Relaxed structures from a DFT study of the gas-phase protolysis SiCl(CH3)3 + CH3OH → Si(CH3)3(OCH3) + HCl

They can include metastable forms and fragments. Learned potentials proposed many of the starting structures.

A free molecule (4 C, 12 H, 1 O and 1 Si atoms, singlet), relaxed in ωB97X-D3(BJ):
18
pbc="F F F"
C 1.253 -1.973 0.449
H 1.497 -2.108 -0.621
H 2.069 -1.394 0.919
H 1.223 -2.967 0.921
O 0 -1.349 0.625
Si -0.325 0.17 0.042
C -0.13 0.199 -1.819
H -0.789 -0.542 -2.298
H 0.906 -0.016 -2.125
H -0.392 1.193 -2.217
C 0.85 1.413 0.8
H 0.606 2.432 0.456
H 1.896 1.211 0.519
H 0.783 1.402 1.9
C -2.083 0.527 0.534
H -2.395 1.525 0.187
H -2.197 0.494 1.629
H -2.77 -0.217 0.099
